Relaxed surfaces of TlCuZn12S14 (P1)

Miller indices refer to the conventional cell with roughly a = 8.6 Å, b = 8.6 Å, c = 8.6 Å, alpha = 72.5°, beta = 72.5°, gamma = 72.5°. A slab's termination, or an adsorbate's site, needn't be the most stable one. Unless it was free, the lattice is the bulk crystal's, which may come from another functional.

A (2-31) slab (6 Cu, 84 S, 6 Tl and 72 Zn atoms), relaxed in r2SCAN with the first 56 atoms held:
168
Lattice="16.7063 0 0 -7.0418 17.4269 0 0 0 24.2545" pbc="T T F"
S 4.496 0.906 11.032
Zn 6.191 2.556 11.147
Zn 0.852 3.746 11.147
Zn 12.257 4.972 11.12
S 0.015 5.927 11.149
Zn 2.673 11.12 11.148
Zn 9.634 17.418 11.101
Cu 11.452 1.307 11.176
S -0.873 2.171 11.159
S 10.565 3.416 11.192
S 5.271 4.662 11.213
Zn 7.011 6.186 11.165
S 11.437 7.165 11.178
S 6.157 8.381 11.178
Zn -3.456 8.649 11.218
S 0.87 9.633 11.162
Zn 7.864 9.956 11.216
S 7.03 12.135 11.166
Zn -2.603 12.527 11.189
S 1.619 13.245 11.17
Zn 8.762 13.711 11.191
S -3.539 14.631 11.15
Tl 3.479 14.992 11.174
S 7.879 15.874 11.168
Zn -1.763 16.099 11.156
S 2.597 17.335 11.17
Zn 1.766 7.476 11.253
S -4.292 10.866 11.307
S 13.727 4.64 12.948
Zn 9.2 3.725 13.017
Zn 4.782 8.706 13.036
Zn 8.329 0.019 13.107
S 12.734 0.938 13.066
Tl 3.045 1.299 13.089
S 7.446 2.181 13.084
Zn 14.51 2.406 13.072
S 2.164 3.643 13.086
Cu 3.977 5.042 13.091
S 8.358 5.905 13.075
Zn -1.284 6.29 13.063
S 3.089 7.15 13.108
Zn 10.083 7.48 13.063
S -2.204 8.397 13.129
S 9.246 9.662 13.065
Zn -0.464 9.921 13.08
S 3.962 10.899 13.094
S -1.318 12.116 13.094
Zn 5.775 12.384 13.134
S 10.101 13.367 13.078
Zn 0.389 13.691 13.132
Zn -4.802 14.855 13.064
S -0.445 15.87 13.082
Zn 6.628 16.262 13.105
S -5.857 16.979 13.086
Zn 10.997 11.211 13.169
S 4.939 14.601 13.223
S -4.289 10.863 7.118
S -3.594 14.652 7.115
S 4.349 0.939 7.229
S 15.76 2.119 7.236
S 5.196 4.674 7.247
S -0.233 5.714 7.209
S 6.037 8.371 7.236
S 0.791 9.943 7.187
S 7.002 12.131 7.234
S 1.691 13.425 7.218
S 7.865 15.883 7.213
S 10.497 3.425 7.273
S 11.395 7.168 7.261
S 2.588 17.191 7.273
Tl 1.374 7.594 7.609
Zn 7.484 10.004 7.734
Zn -2.926 12.64 7.719
Zn 3.118 15.054 7.694
Zn 16.413 0.029 7.805
Zn 5.802 2.564 7.782
Zn 0.543 3.665 7.824
Zn 11.96 5.037 7.782
Zn 6.678 6.279 7.799
Zn 12.918 8.736 7.775
Cu 2.282 11.389 7.847
Zn 8.428 13.785 7.78
Zn -2.163 16.223 7.78
Zn 11.131 1.338 7.885
Zn 3.051 1.216 9.11
Zn 0.447 13.687 9.097
S 4.928 14.6 9.091
Cu -4.661 14.986 9.121
Zn 8.336 0.011 9.167
Zn 14.516 2.425 9.177
Zn 9.297 3.715 9.237
Zn 4.058 4.934 9.248
Zn -1.344 6.178 9.24
Zn 10.152 7.379 9.204
Zn 4.873 8.76 9.212
Zn -0.395 10.029 9.206
S 3.967 10.894 9.249
Tl 10.99 11.261 9.184
Zn 5.737 12.376 9.178
Zn 6.646 16.229 9.151
S 12.791 0.915 9.338
S 7.503 2.195 9.255
S 2.241 3.419 9.291
S 13.643 4.626 9.266
S 8.37 5.884 9.271
S -2.124 8.392 9.276
S 9.124 9.506 9.264
S -1.329 12.158 9.27
S 10.14 13.613 9.277
S -0.436 15.858 9.26
S -5.669 17.072 9.283
S 3.168 7.125 9.379
S 5.341 4.651 14.93
S 6.243 8.384 14.889
Zn 11.519 1.153 15.039
S -0.839 2.147 14.969
S 10.446 3.281 14.985
S -0.008 5.906 14.972
Zn 7.077 6.185 15.048
S 11.464 7.394 14.976
Zn 1.735 7.461 14.981
S 0.904 9.652 14.989
S -4.353 10.854 15.011
Zn 2.647 11.247 15.042
S 7.044 12.141 15.031
S 1.781 13.406 14.973
S -3.484 14.617 14.98
S 7.918 15.844 15.017
S 2.663 17.09 14.965
Zn 6.237 2.53 15.095
Zn 0.866 3.738 15.068
Tl 12.3 5.034 15.078
Zn 7.961 10.021 15.056
Zn -2.641 12.41 15.066
Zn 8.797 13.652 15.071
Zn -1.692 16.106 15.083
Zn 9.644 17.379 15.122
S 4.511 0.896 15.16
Cu -3.344 8.775 15.151
Zn 3.565 14.92 15.183
Zn 3.644 4.933 16.341
Cu 5.35 12.641 16.427
Zn 8.048 0.057 16.475
Zn 2.709 1.281 16.541
Zn 14.225 2.518 16.493
Zn 8.831 3.811 16.522
Zn -1.599 6.429 16.521
Zn 9.745 7.599 16.461
Zn -0.835 10.013 16.456
Zn 10.674 11.288 16.463
Zn 0.095 13.744 16.476
Zn -5.179 14.972 16.458
Zn 6.227 16.261 16.51
Tl 4.421 8.838 16.648
S 12.701 0.972 17.026
S 2.125 3.398 16.981
S 8.315 5.941 17.006
S 2.831 6.946 17.019
S 9.155 9.692 17.009
S -1.381 12.145 16.993
S 10.047 13.387 17.011
S -0.465 15.862 17.023
S -5.784 17.08 17.022
S 7.421 2.151 17.055
S 13.748 4.659 17.131
S -2.249 8.436 17.143
S 3.85 11.189 17.058
S 4.774 14.678 17.084

A (-111) slab (3 Cu, 42 S, 3 Tl and 36 Zn atoms), relaxed in r2SCAN with the first 30 atoms held:
84
Lattice="10.1381 0 0 -5.0651 12.8688 0 0 0 26.9588" pbc="T T F"
Zn -0.015 9.118 11.208
S 4.303 5.121 11.475
S 6.521 2 11.61
Zn 2.12 6.023 11.596
S 3.509 11.62 11.805
Zn 4.333 2.791 11.917
Zn 1.39 12.597 12.14
S 5.802 8.584 12.198
S 7.953 5.441 12.505
Zn 3.644 9.345 12.463
S 0.035 2.507 12.822
Zn 5.825 6.363 12.804
Zn 7.941 3.172 13.058
S -2.735 11.942 13.125
Tl -0.009 0.059 13.349
S -0.711 8.854 13.442
Zn -2.902 9.639 13.66
S 1.441 5.712 13.774
Zn -0.691 6.564 13.91
S 3.586 2.575 14.08
Cu 1.474 3.488 14.308
S 0.758 12.304 14.361
Zn 3.677 0.338 14.607
S 2.901 9.157 14.678
Zn 0.732 10.021 14.861
S 5.064 5.984 14.979
Zn 2.904 6.859 15.128
S 7.242 2.845 15.266
Zn 5.053 3.684 15.483
S 4.306 12.555 15.751
S -0.616 10.477 6.902
S 1.607 7.4 7.262
S 3.531 4.177 7.503
S 5.81 1.135 7.877
Zn -0.214 8.479 7.931
Zn -2.364 10.792 8.07
S 2.904 10.862 8.109
Zn 1.79 5.411 8.249
Zn 0.822 11.763 8.386
Zn 3.999 2.22 8.541
S 5.154 7.957 8.516
S 7.457 4.484 8.722
Zn 2.949 8.661 8.732
Tl 5.195 5.501 8.962
S 9.445 1.44 9.065
Zn 7.291 2.213 9.3
Zn 4.163 12.1 9.499
S -3.733 11.175 9.672
S -1.477 7.986 9.781
Cu 6.526 8.865 10.031
S 0.708 4.848 10.156
Zn -1.491 5.675 10.266
S 2.858 1.711 10.461
Zn 0.637 2.529 10.518
S 0.013 11.407 10.658
Zn -2.094 12.305 10.9
S 2.174 8.277 10.995
Zn 7.211 0.585 15.807
S -3.606 9.433 15.871
S -1.426 6.298 16.134
Zn 4.361 10.215 16.138
Zn 6.587 7.127 16.38
S 0.694 3.119 16.454
Zn -1.443 4.083 16.701
S -2.208 12.84 16.77
S 0.006 9.753 17.041
Zn 0.755 0.919 17.178
Zn 2.297 4.411 17.328
S 2.15 6.629 17.397
Zn -2.129 10.52 17.426
Zn 4.505 1.132 17.731
S 4.325 3.403 17.771
Cu 1.655 10.845 17.956
S 6.524 0.217 18.074
Zn 3.943 7.663 18.264
S 3.646 9.951 18.382
Zn 6.082 4.656 18.567
S 5.987 6.883 18.668
Tl -0.662 7.462 18.779
Zn 8.213 1.516 18.899
S 8.084 3.754 18.959
Zn 5.421 11.195 19.218
S 0.063 0.582 19.348
S -2.78 10.241 19.561

A (11-1) slab (3 Cu, 42 S, 3 Tl and 36 Zn atoms), relaxed in r2SCAN with the first 30 atoms held:
84
Lattice="10.1387 0 0 -5.0702 12.8668 0 0 0 27.0871" pbc="T T F"
S 7.975 0.852 11.335
Zn 2.132 4.911 11.476
S -0.008 3.989 11.627
Cu 4.324 8.051 11.763
S 2.195 7.166 11.938
Zn -3.705 11.164 12.004
S 4.32 10.287 12.247
Zn 3.606 1.467 12.308
S 1.458 0.569 12.543
Zn 5.795 4.613 12.701
S 3.63 3.742 12.839
Zn -2.231 7.641 12.933
S 5.753 6.869 13.145
Tl -0.002 10.936 13.244
Zn 7.268 1.173 13.539
S -2.334 9.943 13.495
Zn -0.755 4.324 13.8
S 5.052 0.493 13.871
S 7.253 3.44 14.108
Zn 1.47 7.371 14.116
S -0.723 6.583 14.386
Zn 3.682 10.607 14.434
Zn 0.741 0.774 14.759
S 1.55 9.641 14.796
S 8.677 0.01 15.005
S 0.78 3.118 15.122
Zn 2.971 4.017 15.066
Zn 5.083 7.138 15.342
S 2.904 6.289 15.611
Zn -2.939 10.347 15.752
S -0.063 11.475 7.201
Zn 1.807 12.504 7.633
S 7.235 1.835 7.669
S -0.895 4.954 7.922
Tl 5.662 5.14 7.879
Cu -0.936 2.766 8.067
S 1.333 8.01 8.206
Zn 1.163 5.743 8.339
S 3.56 11.132 8.53
Zn 3.368 8.811 8.665
S 0.671 1.421 8.865
Zn -4.56 12.042 8.897
Zn 2.707 2.368 9.233
S 2.896 4.586 9.214
Zn -0.683 11.755 9.314
S 5.042 7.625 9.525
Zn -3.142 8.609 9.821
S -2.861 10.872 9.806
Zn 6.567 2.079 9.866
S 4.371 1.118 10.125
Zn -1.507 5.076 10.149
Zn 0.739 8.221 10.44
S 6.506 4.28 10.497
S -1.452 7.414 10.743
S 0.742 10.566 10.837
Zn 2.914 11.454 10.829
Zn -0.023 1.728 11.154
S 5.058 9.431 15.924
Cu 4.285 0.587 16.042
S -2.888 12.604 16.247
Zn 6.541 3.66 16.341
S 4.356 2.823 16.486
Zn -1.41 6.848 16.633
S 6.548 5.979 16.767
Zn 0.833 9.9 17.025
S -1.43 9.17 17.096
S 0.813 12.265 17.224
Zn 8.115 0.307 17.309
Tl -0.062 3.463 17.657
S 7.765 2.51 17.897
Zn 2.159 6.658 17.907
S -0.033 5.911 18.19
Zn 4.258 9.762 18.229
Zn 3.306 3.463 18.393
S 2.153 8.875 18.503
Zn -3.715 12.863 18.491
Zn 5.399 6.58 18.649
S 4.331 12.008 18.741
Zn -0.576 12.089 18.839
Zn -2.641 9.64 18.995
S 1.576 2.221 19.146
S 3.585 5.46 19.331
S 5.696 8.552 19.658
S -2.287 11.655 20.02
